Relaxed structures from a DFT study of Os on Si's site in SiC (P63mc)

They can include metastable forms and reference structures, such as a clean host or a free molecule. Learned potentials proposed many of the starting structures, and made any amorphous part.

A periodic cell (C200OsSi199, charge -1, net moment 1 μB), relaxed in r2SCAN:
400
Lattice="15.3894 0 0 -7.6947 13.3276 0 0 0 20.1543" pbc="T T T"
Si 3.072 0.004 0.001
Si 6.154 0.002 0.001
Si 9.235 0.002 0.001
Si 12.317 0.004 0.001
Si 7.694 2.667 -0.001
Si -0.001 5.325 0.001
Si -1.54 7.995 0.001
Si 1.539 7.995 0.001
Si 4.618 7.996 -0.001
Si 10.771 7.996 -0.001
Si -3.081 10.663 0.001
Si -0.001 10.663 0.001
Si 3.08 10.663 0.001
C 1.628 2.718 1.838
C 13.76 2.718 1.838
C 7.694 13.224 1.838
C 3.078 0 1.892
C 6.156 -0.001 1.89
C 9.232 -0.001 1.89
C 12.311 0 1.892
C 4.637 2.67 1.885
C 7.694 2.667 1.888
C 10.751 2.67 1.885
C -0.001 5.332 1.892
C 3.091 5.347 1.885
C 6.157 5.333 1.887
C 9.231 5.333 1.887
C 12.297 5.347 1.885
C -4.618 7.997 1.888
C -1.539 7.998 1.89
C 1.538 7.998 1.89
C 4.617 7.997 1.888
C 7.694 7.994 1.887
C 6.148 10.643 1.885
C 9.24 10.643 1.885
C -3.077 10.662 1.89
C -0.001 10.663 1.89
C 3.076 10.662 1.89
Os 0 1.777 2.54
Si 3.097 1.785 2.521
Si 6.16 1.778 2.518
Si 9.228 1.778 2.518
Si 12.291 1.785 2.521
Si 4.618 4.444 2.518
Si 7.694 4.444 2.517
Si 10.77 4.444 2.518
Si -1.555 4.456 2.521
Si 1.554 4.456 2.521
Si -3.082 7.112 2.518
Si -0.001 7.106 2.52
Si 3.081 7.112 2.518
Si 6.156 7.108 2.517
Si 9.233 7.108 2.517
Si -4.616 9.769 2.518
Si -1.54 9.774 2.519
Si 1.539 9.774 2.519
Si 4.615 9.769 2.518
Si 7.694 9.772 2.518
Si -6.153 12.419 2.521
Si -3.081 12.441 2.52
Si -0.001 12.44 2.519
Si 3.08 12.441 2.52
Si 6.152 12.419 2.521
C 3.077 1.779 4.419
C 6.156 1.778 4.416
C 9.232 1.778 4.416
C 12.311 1.779 4.419
C -1.541 4.442 4.419
C 1.54 4.442 4.419
C 4.617 4.443 4.415
C 7.694 4.443 4.415
C 10.771 4.443 4.415
C -3.079 7.109 4.416
C -0.001 7.107 4.417
C 3.078 7.109 4.416
C 6.155 7.108 4.415
C 9.233 7.108 4.415
C -4.617 9.773 4.416
C -1.54 9.774 4.416
C 1.539 9.774 4.416
C 4.616 9.773 4.416
C 7.694 9.773 4.415
C -6.158 12.438 4.419
C -3.08 12.44 4.417
C -0.001 12.44 4.416
C 3.079 12.44 4.417
C 6.157 12.438 4.419
C -0.001 1.777 4.599
Si 3.071 0.004 5.039
Si 6.154 0.001 5.037
Si 9.235 0.001 5.037
Si 12.317 0.004 5.039
Si 4.613 2.666 5.038
Si 7.694 2.666 5.037
Si 10.775 2.666 5.038
Si -3.077 5.329 5.038
Si -0.001 5.325 5.039
Si 3.076 5.329 5.038
Si 6.155 5.331 5.037
Si 9.234 5.331 5.037
Si -4.617 7.997 5.037
Si -1.539 7.995 5.037
Si 1.538 7.995 5.037
Si 4.616 7.997 5.037
Si 7.694 7.998 5.037
Si -6.157 10.665 5.038
Si -3.08 10.664 5.037
Si -0.001 10.663 5.037
Si 3.079 10.664 5.037
Si 6.156 10.665 5.038
Si -0.001 0.005 5.065
Si -1.535 2.664 5.065
Si 1.534 2.664 5.065
C 3.077 0.001 6.932
C 6.155 0.001 6.928
C 9.233 0.001 6.928
C 12.311 0.001 6.932
C 4.618 2.667 6.931
C 7.694 2.666 6.928
C 10.77 2.667 6.931
C -0.001 5.331 6.932
C 3.08 5.333 6.931
C 6.156 5.332 6.928
C 9.233 5.332 6.928
C 12.309 5.333 6.931
C -4.618 7.997 6.928
C -1.54 7.997 6.928
C 1.539 7.997 6.928
C 4.617 7.997 6.928
C 7.694 7.996 6.928
C -3.079 10.662 6.928
C -0.001 10.663 6.928
C 3.078 10.662 6.928
C 6.155 10.66 6.931
C 9.233 10.66 6.931
C 1.554 2.675 6.959
C 13.835 2.675 6.959
C 7.694 13.31 6.959
Si 1.537 0.89 7.565
Si 4.615 0.89 7.558
Si 7.694 0.889 7.557
Si 10.773 0.89 7.558
Si 13.851 0.89 7.565
Si -0.001 3.553 7.565
Si 3.083 3.558 7.571
Si 6.156 3.554 7.558
Si 9.233 3.554 7.558
Si 12.306 3.558 7.571
Si -1.54 6.218 7.558
Si 1.539 6.218 7.558
Si 4.616 6.22 7.558
Si 7.694 6.22 7.557
Si 10.772 6.22 7.558
Si -3.079 8.885 7.557
Si -0.001 8.885 7.557
Si 3.077 8.885 7.557
Si 6.155 8.885 7.558
Si 9.234 8.885 7.558
Si 7.694 11.545 7.571
Si -4.619 11.552 7.558
Si -1.54 11.551 7.557
Si 1.539 11.551 7.557
Si 4.618 11.552 7.558
C 1.539 0.888 9.462
C 4.617 0.89 9.456
C 7.694 0.889 9.454
C 10.772 0.89 9.456
C 13.849 0.888 9.462
C -0.001 3.556 9.462
C 3.083 3.558 9.466
C 6.156 3.555 9.455
C 9.232 3.555 9.455
C 12.305 3.558 9.466
C -1.54 6.22 9.456
C 1.539 6.22 9.456
C 4.617 6.221 9.455
C 7.694 6.22 9.454
C 10.771 6.221 9.455
C -3.079 8.885 9.454
C -0.001 8.885 9.454
C 3.078 8.885 9.454
C 6.155 8.884 9.455
C 9.233 8.884 9.455
C 7.694 11.544 9.466
C -4.618 11.55 9.456
C -1.539 11.551 9.454
C 1.538 11.551 9.454
C 4.617 11.55 9.456
Si -0.001 -0.001 10.08
Si 3.077 0 10.079
Si 6.155 0.001 10.076
Si 9.233 0.001 10.076
Si 12.311 0 10.079
Si -1.541 2.667 10.08
Si 1.54 2.667 10.08
Si 4.618 2.667 10.08
Si 7.694 2.666 10.076
Si 10.77 2.667 10.08
Si -3.08 5.333 10.08
Si -0.001 5.331 10.079
Si 3.079 5.333 10.08
Si 6.156 5.332 10.076
Si 9.233 5.332 10.076
Si -4.618 7.997 10.076
Si -1.54 7.997 10.076
Si 1.539 7.997 10.076
Si 4.617 7.997 10.076
Si 7.694 7.997 10.076
Si -6.156 10.66 10.08
Si -3.079 10.663 10.076
Si -0.001 10.663 10.076
Si 3.078 10.663 10.076
Si 6.155 10.66 10.08
C -0.001 0 11.969
C 3.079 0 11.968
C 6.156 0 11.966
C 9.233 0 11.966
C 12.31 0 11.968
C -1.54 2.666 11.969
C 1.539 2.666 11.969
C 4.618 2.665 11.969
C 7.694 2.666 11.966
C 10.77 2.665 11.969
C -3.079 5.333 11.969
C -0.001 5.333 11.968
C 3.078 5.333 11.969
C 6.155 5.332 11.966
C 9.233 5.332 11.966
C -4.617 7.997 11.966
C -1.539 7.998 11.966
C 1.538 7.998 11.966
C 4.616 7.997 11.966
C 7.694 7.997 11.966
C -6.155 10.661 11.969
C -3.078 10.662 11.966
C -0.001 10.663 11.966
C 3.077 10.662 11.966
C 6.154 10.661 11.969
Si -0.001 1.777 12.598
Si 3.078 1.777 12.598
Si 6.156 1.777 12.597
Si 9.232 1.777 12.597
Si 12.311 1.777 12.598
Si -1.539 4.443 12.598
Si 1.538 4.443 12.598
Si 4.616 4.443 12.597
Si 7.694 4.443 12.596
Si 10.772 4.443 12.597
Si -3.078 7.11 12.597
Si -0.001 7.109 12.597
Si 3.077 7.11 12.597
Si 6.155 7.109 12.596
Si 9.233 7.109 12.596
Si -4.616 9.774 12.597
Si -1.539 9.774 12.597
Si 1.538 9.774 12.597
Si 4.615 9.774 12.597
Si 7.694 9.774 12.597
Si -6.156 12.439 12.598
Si -3.078 12.439 12.597
Si -0.001 12.439 12.597
Si 3.077 12.439 12.597
Si 6.155 12.439 12.598
C -0.001 1.777 14.491
C 3.078 1.777 14.491
C 6.157 1.776 14.491
C 9.232 1.776 14.491
C 12.31 1.777 14.491
C -1.539 4.444 14.491
C 1.538 4.444 14.491
C 4.617 4.443 14.491
C 7.694 4.443 14.491
C 10.772 4.443 14.491
C -3.078 7.11 14.491
C -0.001 7.11 14.491
C 3.077 7.11 14.491
C 6.155 7.109 14.491
C 9.233 7.109 14.491
C -4.616 9.773 14.491
C -1.539 9.774 14.492
C 1.538 9.774 14.492
C 4.615 9.773 14.491
C 7.694 9.774 14.491
C -6.156 12.439 14.491
C -3.077 12.439 14.491
C -0.001 12.439 14.492
C 3.076 12.439 14.491
C 6.155 12.439 14.491
Si -0.001 0 15.115
Si 3.078 0 15.114
Si 6.156 0 15.116
Si 9.233 0 15.116
Si 12.31 0 15.114
Si -1.539 2.666 15.115
Si 1.538 2.666 15.115
Si 4.617 2.665 15.114
Si 7.694 2.665 15.115
Si 10.771 2.665 15.114
Si -3.078 5.333 15.114
Si -0.001 5.333 15.114
Si 3.077 5.333 15.114
Si 6.155 5.331 15.115
Si 9.233 5.331 15.115
Si -4.617 7.997 15.115
Si -1.539 7.997 15.116
Si 1.538 7.997 15.116
Si 4.616 7.997 15.115
Si 7.694 7.997 15.115
Si -6.155 10.662 15.114
Si -3.078 10.662 15.116
Si -0.001 10.663 15.117
Si 3.077 10.662 15.116
Si 6.154 10.662 15.114
C 3.079 -0.001 16.999
C 6.156 0 17.005
C 9.233 0 17.005
C 12.309 -0.001 16.999
C -1.541 2.667 17
C 1.54 2.667 17
C 4.619 2.664 16.998
C 7.694 2.666 17.003
C 10.769 2.664 16.998
C -3.079 5.335 16.998
C -0.001 5.334 16.999
C 3.077 5.335 16.998
C 6.155 5.332 17.002
C 9.233 5.332 17.002
C -4.617 7.997 17.003
C -1.539 7.997 17.005
C 1.538 7.997 17.005
C 4.616 7.997 17.003
C 7.694 7.997 17.002
C -6.153 10.661 16.998
C -3.078 10.662 17.005
C -0.001 10.663 17.005
C 3.077 10.662 17.005
C 6.152 10.661 16.998
C -7.695 13.326 17
Si 1.541 0.888 17.633
Si 4.615 0.889 17.635
Si 7.694 0.889 17.636
Si 10.773 0.889 17.635
Si 13.848 0.888 17.633
Si -0.001 3.557 17.633
Si 3.082 3.557 17.629
Si 6.155 3.554 17.634
Si 9.233 3.554 17.634
Si 12.306 3.557 17.629
Si -1.539 6.219 17.635
Si 1.538 6.219 17.635
Si 4.616 6.22 17.634
Si 7.694 6.22 17.634
Si 10.772 6.22 17.634
Si -3.079 8.885 17.636
Si -0.001 8.885 17.637
Si 3.077 8.885 17.636
Si 6.155 8.886 17.634
Si 9.233 8.886 17.634
Si 7.694 11.545 17.629
Si -4.618 11.552 17.635
Si -1.54 11.551 17.637
Si 1.539 11.551 17.637
Si 4.617 11.552 17.635
C 1.544 0.886 19.519
C 4.616 0.889 19.53
C 7.694 0.889 19.531
C 10.772 0.889 19.53
C 13.844 0.886 19.519
C -0.001 3.561 19.519
C 3.088 3.561 19.509
C 6.158 3.555 19.527
C 9.231 3.555 19.527
C 12.3 3.561 19.509
C -1.54 6.22 19.53
C 1.539 6.22 19.53
C 4.618 6.222 19.527
C 7.694 6.22 19.528
C 10.77 6.222 19.527
C -3.078 8.885 19.531
C -0.001 8.885 19.531
C 3.077 8.885 19.531
C 6.155 8.883 19.527
C 9.234 8.883 19.527
C 7.694 11.538 19.509
C -4.618 11.551 19.53
C -1.54 11.551 19.531
C 1.539 11.551 19.531
C 4.617 11.551 19.53
Si -0.001 0.006 20.145
Si -1.534 2.663 20.145
Si 1.533 2.663 20.145
Si 4.614 2.669 20.149
Si 10.774 2.669 20.149
Si 3.079 5.328 20.149
Si 12.309 5.328 20.149
Si 6.159 10.663 20.149
Si 9.229 10.663 20.149
Si 6.155 5.331 20.152
Si 9.233 5.331 20.152
Si 7.694 7.997 20.152
